Relaxed structures from a DFT study of atomic Br adsorbed on bare Mo(110)

They can include metastable forms and reference structures, such as a clean host or a free molecule. Learned potentials proposed many of the starting structures, and made any amorphous part.

A slab (BrMo64), relaxed in r2SCAN+rVV10 with the first 32 atoms held:
65
Lattice="10.8912 0 0 -3.6304 10.2683 0 0 0 24" pbc="T T F"
Mo 0.908 1.284 5
Mo 3.63 1.284 5
Mo 6.353 1.284 5
Mo 9.076 1.284 5
Mo 0 3.851 5
Mo 2.723 3.851 5
Mo 5.446 3.851 5
Mo 8.168 3.851 5
Mo -0.908 6.418 5
Mo 1.815 6.418 5
Mo 4.538 6.418 5
Mo 7.261 6.418 5
Mo -1.815 8.985 5
Mo 0.908 8.985 5
Mo 3.63 8.985 5
Mo 6.353 8.985 5
Mo 0 0 7.223
Mo 2.723 0 7.223
Mo 5.446 0 7.223
Mo 8.168 0 7.223
Mo -0.908 2.567 7.223
Mo 1.815 2.567 7.223
Mo 4.538 2.567 7.223
Mo 7.261 2.567 7.223
Mo -1.815 5.134 7.223
Mo 0.908 5.134 7.223
Mo 3.63 5.134 7.223
Mo 6.353 5.134 7.223
Mo -2.723 7.701 7.223
Mo 0 7.701 7.223
Mo 2.723 7.701 7.223
Mo 5.446 7.701 7.223
Mo 6.351 1.281 9.447
Mo 2.719 3.832 9.437
Mo -0.907 6.42 9.446
Mo 0.91 8.982 9.448
Mo 6.369 8.993 9.436
Mo 0.907 1.283 9.458
Mo 3.63 1.283 9.452
Mo 9.074 1.283 9.458
Mo 0 3.852 9.458
Mo 5.442 3.851 9.456
Mo 8.166 3.852 9.451
Mo 1.823 6.415 9.467
Mo 4.535 6.419 9.464
Mo 7.258 6.42 9.456
Mo -1.815 8.984 9.452
Mo 3.635 8.978 9.466
Mo 8.166 0.014 11.573
Mo -0.901 2.561 11.586
Mo 1.816 2.563 11.583
Mo 4.536 2.578 11.585
Mo 7.255 2.565 11.59
Mo -1.816 5.139 11.59
Mo 0.893 5.13 11.573
Mo 3.651 5.108 11.608
Mo 6.414 5.09 11.592
Mo 0.003 7.692 11.587
Mo 2.655 7.747 11.631
Mo 5.475 7.687 11.607
Mo 8.157 7.698 11.585
Mo -3.629 10.266 11.583
Mo -0.906 10.266 11.58
Mo 1.825 10.267 11.587
Br 4.017 6.784 13.692

A slab (BrMo64), relaxed in rev-vdW-DF2 with the first 32 atoms held:
65
Lattice="10.9054 0 0 -3.6351 10.2817 0 0 0 24.0312" pbc="T T F"
Mo 0.909 1.286 5.007
Mo 3.635 1.286 5.007
Mo 6.361 1.286 5.007
Mo 9.088 1.286 5.007
Mo 0 3.856 5.007
Mo 2.727 3.856 5.007
Mo 5.453 3.856 5.007
Mo 8.179 3.856 5.007
Mo -0.909 6.426 5.007
Mo 1.817 6.426 5.007
Mo 4.544 6.426 5.007
Mo 7.27 6.426 5.007
Mo -1.817 8.997 5.007
Mo 0.909 8.997 5.007
Mo 3.635 8.997 5.007
Mo 6.361 8.997 5.007
Mo 0 0 7.232
Mo 2.727 0 7.232
Mo 5.453 0 7.232
Mo 8.179 0 7.232
Mo -0.909 2.57 7.232
Mo 1.817 2.57 7.232
Mo 4.544 2.57 7.232
Mo 7.27 2.57 7.232
Mo -1.817 5.141 7.232
Mo 0.909 5.141 7.232
Mo 3.635 5.141 7.232
Mo 6.361 5.141 7.232
Mo -2.727 7.711 7.232
Mo 0 7.711 7.232
Mo 2.727 7.711 7.232
Mo 5.453 7.711 7.232
Mo 3.62 1.278 9.447
Mo 7.272 6.444 9.448
Mo 0.909 1.285 9.463
Mo 6.356 1.292 9.477
Mo 9.086 1.287 9.458
Mo 0 3.853 9.457
Mo 2.729 3.851 9.466
Mo 5.457 3.853 9.474
Mo 8.17 3.858 9.479
Mo -0.91 6.424 9.468
Mo 1.818 6.425 9.46
Mo 4.548 6.425 9.466
Mo -1.817 8.996 9.469
Mo 0.91 8.998 9.468
Mo 3.637 8.998 9.457
Mo 6.362 8.996 9.463
Mo 2.725 0 11.598
Mo 10.902 0.003 11.593
Mo 7.345 2.517 11.642
Mo -0.908 2.578 11.601
Mo 1.828 2.573 11.599
Mo 4.516 2.586 11.621
Mo -1.805 5.147 11.586
Mo 0.908 5.136 11.605
Mo 3.57 5.186 11.598
Mo 6.336 5.162 11.621
Mo -2.727 7.712 11.598
Mo -0.007 7.716 11.599
Mo 2.729 7.714 11.605
Mo 5.455 7.699 11.599
Mo 1.815 10.267 11.586
Mo 4.537 10.279 11.601
Br 6 3.468 13.712

A slab (BrMo64), relaxed in vdW-DF2 with the first 32 atoms held:
65
Lattice="11.1831 0 0 -3.7277 10.5435 0 0 0 24.6432" pbc="T T F"
Mo 0.932 1.318 5.134
Mo 3.727 1.318 5.134
Mo 6.523 1.318 5.134
Mo 9.319 1.318 5.134
Mo 0 3.954 5.134
Mo 2.796 3.954 5.134
Mo 5.592 3.954 5.134
Mo 8.387 3.954 5.134
Mo -0.932 6.59 5.134
Mo 1.864 6.59 5.134
Mo 4.66 6.59 5.134
Mo 7.456 6.59 5.134
Mo -1.864 9.226 5.134
Mo 0.932 9.226 5.134
Mo 3.727 9.226 5.134
Mo 6.523 9.226 5.134
Mo 0 0 7.417
Mo 2.796 0 7.417
Mo 5.592 0 7.417
Mo 8.387 0 7.417
Mo -0.932 2.636 7.417
Mo 1.864 2.636 7.417
Mo 4.66 2.636 7.417
Mo 7.456 2.636 7.417
Mo -1.864 5.272 7.417
Mo 0.932 5.272 7.417
Mo 3.727 5.272 7.417
Mo 6.523 5.272 7.417
Mo -2.796 7.907 7.417
Mo 0 7.907 7.417
Mo 2.796 7.907 7.417
Mo 5.592 7.907 7.417
Mo 0.932 1.317 9.707
Mo 3.713 1.314 9.696
Mo 6.519 1.326 9.725
Mo 9.317 1.319 9.699
Mo 0 3.95 9.701
Mo 2.798 3.95 9.709
Mo 5.597 3.95 9.729
Mo 8.378 3.955 9.726
Mo -0.933 6.588 9.713
Mo 1.863 6.59 9.703
Mo 4.664 6.589 9.709
Mo 7.455 6.606 9.697
Mo -1.863 9.225 9.713
Mo 0.933 9.227 9.713
Mo 3.73 9.227 9.701
Mo 6.524 9.225 9.707
Mo 8.38 0 11.898
Mo 11.177 0.004 11.889
Mo -0.933 2.643 11.898
Mo 1.88 2.637 11.897
Mo 7.548 2.57 11.944
Mo 4.616 2.654 11.924
Mo -1.847 5.284 11.879
Mo 0.932 5.266 11.901
Mo 3.658 5.321 11.891
Mo 6.491 5.308 11.924
Mo -2.792 7.911 11.897
Mo -0.01 7.915 11.899
Mo 2.8 7.91 11.901
Mo 5.597 7.891 11.897
Mo -0.934 10.538 11.897
Mo 1.857 10.523 11.879
Br 6.194 3.527 14.124

A slab (BrMo64), relaxed in RPBE with the first 32 atoms held:
65
Lattice="10.9969 0 0 -3.6656 10.3679 0 0 0 24.2328" pbc="T T F"
Mo 0.917 1.297 5.049
Mo 3.665 1.297 5.049
Mo 6.415 1.297 5.049
Mo 9.164 1.297 5.049
Mo 0 3.888 5.049
Mo 2.749 3.888 5.049
Mo 5.499 3.888 5.049
Mo 8.247 3.888 5.049
Mo -0.917 6.48 5.049
Mo 1.833 6.48 5.049
Mo 4.582 6.48 5.049
Mo 7.331 6.48 5.049
Mo -1.833 9.072 5.049
Mo 0.917 9.072 5.049
Mo 3.665 9.072 5.049
Mo 6.415 9.072 5.049
Mo 0 0 7.293
Mo 2.749 0 7.293
Mo 5.499 0 7.293
Mo 8.247 0 7.293
Mo -0.917 2.592 7.293
Mo 1.833 2.592 7.293
Mo 4.582 2.592 7.293
Mo 7.331 2.592 7.293
Mo -1.833 5.184 7.293
Mo 0.917 5.184 7.293
Mo 3.665 5.184 7.293
Mo 6.415 5.184 7.293
Mo -2.749 7.776 7.293
Mo 0 7.776 7.293
Mo 2.749 7.776 7.293
Mo 5.499 7.776 7.293
Mo 0.917 1.296 9.546
Mo 3.651 1.289 9.531
Mo 9.16 1.299 9.542
Mo 0 3.885 9.54
Mo 2.752 3.884 9.549
Mo 1.833 6.479 9.543
Mo 4.587 6.479 9.549
Mo 7.333 6.497 9.532
Mo 3.668 9.073 9.54
Mo 6.415 9.072 9.546
Mo 6.41 1.302 9.56
Mo 5.503 3.885 9.56
Mo 8.24 3.89 9.561
Mo -0.917 6.478 9.551
Mo -1.832 9.072 9.551
Mo 0.918 9.073 9.551
Mo 2.747 0 11.691
Mo 8.24 0 11.694
Mo 10.994 0.002 11.686
Mo 7.401 2.542 11.74
Mo -0.918 2.599 11.694
Mo 1.846 2.594 11.692
Mo 4.557 2.609 11.717
Mo -1.819 5.19 11.68
Mo 0.917 5.179 11.698
Mo 3.603 5.228 11.693
Mo 6.389 5.203 11.717
Mo -2.75 7.778 11.691
Mo -0.006 7.78 11.692
Mo 2.752 7.778 11.698
Mo 5.501 7.761 11.692
Mo 1.831 10.353 11.68
Br 6.061 3.49 13.854
